Relaxed structures: P63/mmc AlTi4N3(0001) on Pm-3m HoHg(111)

3 cells of AlTi4N3(0001) on 1 of HoHg(111), with [01-10] along [10-1]; the film is strained by +0.3% and +0.3% in the plane and −0.1% along its normal. The learned potential PET-MAD placed the film on the substrate, for up to three pairs of terminations. DFT then relaxed up to 6 Å on each side of the interface, with the rest of the substrate held and the rest of the film rigid, and the same atoms of each slab alone.

The interface (3 Al, 6 Hg, 6 Ho, 9 N and 12 Ti atoms), relaxed in r2SCAN+rVV10:
36
Lattice="5.176 0 0 -2.588 4.4826 0 0 0 38.4" pbc="T T F"
Ho 2.581 4.477 7.652
Hg -0.005 2.984 8.379
Ho 2.583 1.486 9.679
Hg 2.583 4.481 10.742
Ho -0.001 2.985 11.898
Hg 2.588 1.494 12.961
Ho 0 0 14.018
Hg 0.008 2.988 15.015
Ho 2.595 1.495 16.061
Hg 0.003 0.002 17.344
Ho 0.005 2.989 18.37
Hg 2.591 1.492 19.031
Ti 0.862 1.514 21.304
Ti -1.695 3.003 21.307
Ti 0.873 4.476 21.308
N 1.748 0.012 22.424
N -0.863 1.508 22.424
N 1.736 2.981 22.427
Ti 0.012 0.009 23.639
Ti 2.6 1.501 23.627
Ti 0.011 2.994 23.636
N 3.463 0.008 24.892
N 0.874 1.499 24.892
N -1.714 2.996 24.892
Ti 1.735 0.005 26.134
Ti -0.853 1.5 26.134
Ti 1.735 2.994 26.134
N 0.012 0.005 27.328
N 2.6 1.499 27.328
N 0.012 2.993 27.328
Ti 3.462 0.004 28.477
Ti 0.874 1.498 28.477
Ti -1.714 2.992 28.477
Al -0.843 1.493 30.696
Al 1.745 2.987 30.696
Al -0.843 4.481 30.696

The strained slab of P63/mmc AlTi4N3(0001) alone (3 Al, 9 N and 12 Ti atoms), relaxed in r2SCAN+rVV10:
24
Lattice="5.176 0 0 -2.588 4.4826 0 0 0 22.4" pbc="T T F"
Ti 3.459 0.004 6.518
Ti 0.871 1.498 6.518
Ti -1.717 2.993 6.518
N 1.734 0.005 7.629
N -0.854 1.5 7.629
N 1.734 2.994 7.629
Ti 0.01 0.008 8.838
Ti 2.599 1.502 8.838
Ti 0.01 2.997 8.838
N 3.461 0.008 10.102
N 0.873 1.502 10.102
N -1.715 2.996 10.102
Ti 1.734 0.007 11.337
Ti -0.854 1.501 11.337
Ti 1.734 2.995 11.337
N 0.011 0.006 12.531
N 2.599 1.5 12.531
N 0.011 2.994 12.531
Ti 3.461 0.005 13.679
Ti 0.873 1.5 13.679
Ti -1.715 2.994 13.679
Al 1.744 0 15.899
Al -0.845 1.494 15.899
Al 1.743 2.989 15.899

The interface (3 Al, 6 Hg, 6 Ho, 9 N and 12 Ti atoms), relaxed in r2SCAN+rVV10:
36
Lattice="5.176 0 0 -2.588 4.4826 0 0 0 35.84" pbc="T T F"
Hg -0.004 2.989 6.504
Ho 2.587 1.492 7.402
Hg 2.584 4.481 8.362
Ho -0.003 2.985 9.538
Hg 2.585 1.497 10.601
Ho 0 0 11.677
Hg 0 2.988 12.733
Ho 2.598 1.47 14.052
Hg -2.572 4.464 14.57
Ho -0.006 2.962 16.162
Ho 2.579 4.433 17.43
Hg 2.565 1.439 17.477
Ti 0.547 1.434 19.933
Ti 3.139 2.922 19.946
Ti 0.536 4.405 19.901
N 3.988 1.405 21.045
N 1.413 2.922 21.045
N -1.188 4.42 21.059
Ti 2.271 1.424 22.254
Ti -0.317 2.914 22.256
Ti 2.261 4.412 22.26
N 0.541 1.427 23.517
N 3.129 2.911 23.518
N 0.537 4.41 23.517
Ti 3.989 1.421 24.758
Ti 1.401 2.915 24.758
Ti -1.188 4.409 24.758
N 2.265 1.42 25.952
N -0.323 2.914 25.952
N 2.265 4.409 25.952
Ti 0.54 1.419 27.1
Ti 3.128 2.914 27.1
Ti 0.54 4.408 27.1
Al 3.998 1.414 29.32
Al 1.41 2.908 29.32
Al -1.178 4.403 29.32

The interface (3 Al, 6 Hg, 6 Ho, 9 N and 12 Ti atoms), relaxed in r2SCAN+rVV10:
36
Lattice="5.176 0 0 -2.588 4.4826 0 0 0 35.84" pbc="T T F"
Hg -0.004 2.989 6.753
Ho 2.587 1.492 7.651
Hg 2.584 4.481 8.61
Ho -0.003 2.985 9.786
Hg 2.585 1.497 10.849
Ho 0 0 11.925
Hg 0 2.988 12.982
Ho 2.609 1.484 14.119
Hg -2.562 4.469 14.906
Ho 0.016 2.988 16.256
Hg 2.609 1.492 17.241
Ho 0.021 0 17.935
Al 1.281 2.2 19.7
Al -1.293 2.292 19.699
Al 0.072 4.475 19.699
Ti 0.021 0 21.56
Ti 2.609 1.495 21.967
Ti 0.021 2.989 21.976
N 1.721 0.003 23.025
N -0.829 1.474 23.026
N 1.761 3.013 23.026
Ti 3.508 0.005 24.224
Ti 0.868 1.468 24.223
Ti -1.721 3.024 24.223
N 0.023 0.005 25.479
N 2.611 1.5 25.479
N 0.023 2.994 25.479
Ti 1.745 0.006 26.714
Ti -0.843 1.5 26.714
Ti 1.745 2.994 26.714
N 3.47 0.006 27.943
N 0.882 1.5 27.943
N -1.706 2.994 27.943
Ti 0.018 0.002 29.071
Ti 2.606 1.496 29.071
Ti 0.018 2.99 29.071

The strained slab of P63/mmc AlTi4N3(0001) alone (3 Al, 9 N and 12 Ti atoms), relaxed in r2SCAN+rVV10:
24
Lattice="5.176 0 0 -2.588 4.4826 0 0 0 22.4" pbc="T T F"
Al 3.468 0.006 6.491
Al 0.88 1.501 6.491
Al -1.708 2.995 6.491
Ti 0.016 0.006 8.702
Ti 2.604 1.5 8.702
Ti 0.016 2.994 8.702
N 1.744 0.011 9.862
N -0.844 1.505 9.862
N 1.744 2.999 9.862
Ti 3.469 0.011 11.066
Ti 0.881 1.505 11.066
Ti -1.707 2.999 11.066
N 0.019 0.012 12.307
N 2.607 1.506 12.307
N 0.019 3 12.307
Ti 1.741 0.012 13.541
Ti -0.847 1.506 13.541
Ti 1.741 3.001 13.541
N 3.466 0.012 14.771
N 0.878 1.506 14.771
N -1.71 3 14.771
Ti 0.013 0.008 15.899
Ti 2.601 1.502 15.899
Ti 0.013 2.997 15.899
